Relaxed point defects in VTi11Si6 (P-31m)

Each is one defect in a periodic cell, named by the atoms that it adds and removes. Nearby atoms may have rearranged, and its site needn't be the most stable one. Unless it was free, the lattice is the bulk crystal's, which may come from another functional.

One interstitial O atom (OSi18Ti33V3, net moment 2 μB), relaxed in r2SCAN with the lattice free:
55
Lattice="3.863 -6.5921 -5.2936 -7.7196 0 -5.2889 3.8631 6.5921 -5.2935" pbc="T T T"
Ti 0.218 0.012 -13.393
Si 5.167 0.012 -11.962
Si -2.558 -4.341 -11.934
Si 1.312 -2.207 -11.93
Ti -1.289 -2.041 -11.903
O -1.085 0.012 -11.891
Ti 2.6 0.012 -11.896
Ti -1.289 2.064 -11.903
Si 1.312 2.23 -11.93
Si -2.558 4.365 -11.933
Ti 0 -4.368 -10.606
Ti -3.849 -2.154 -10.583
Ti -3.849 2.177 -10.583
V 0.243 0.012 -10.456
Ti 5.163 0.012 -9.379
Ti -2.553 -4.381 -9.317
Si -1.28 -2.163 -9.273
Ti 1.286 -2.172 -9.294
Si -1.28 2.186 -9.273
Ti 1.286 2.195 -9.294
Ti -2.553 4.404 -9.317
Ti -2.603 0.012 -9.242
Si 2.601 0.012 -9.235
Ti 0.02 -4.374 -7.964
Ti 3.881 -2.161 -7.958
Ti 3.881 2.184 -7.958
Ti 0.02 4.397 -7.964
Ti -3.872 -2.201 -7.946
Ti -0.01 0.012 -7.925
Ti -3.872 2.224 -7.946
Si 4.804 0.012 -6.678
Ti 2.597 -4.391 -6.601
Ti -1.295 -2.17 -6.597
Si 1.256 -2.233 -6.634
Ti -5.168 0.012 -6.608
Si -2.597 0.012 -6.621
Ti -1.295 2.194 -6.597
Si 1.256 2.256 -6.634
Ti 2.597 4.414 -6.601
Ti 2.38 0.012 -6.514
Ti 0.017 -4.383 -5.316
Ti -3.863 -2.201 -5.312
V -0.031 0.012 -5.29
Ti 0.017 4.406 -5.316
Si 2.597 -4.395 -3.98
Si -1.275 -2.188 -3.975
Ti 1.27 -2.183 -4.022
Si -5.102 0.012 -4.002
Ti -2.551 0.012 -4.023
Si -1.275 2.211 -3.975
Ti 1.27 2.206 -4.022
Si 2.597 4.419 -3.98
Si 2.551 0.012 -3.942
Ti 0.002 0.012 -2.65
V 0.031 0.012 -0.051
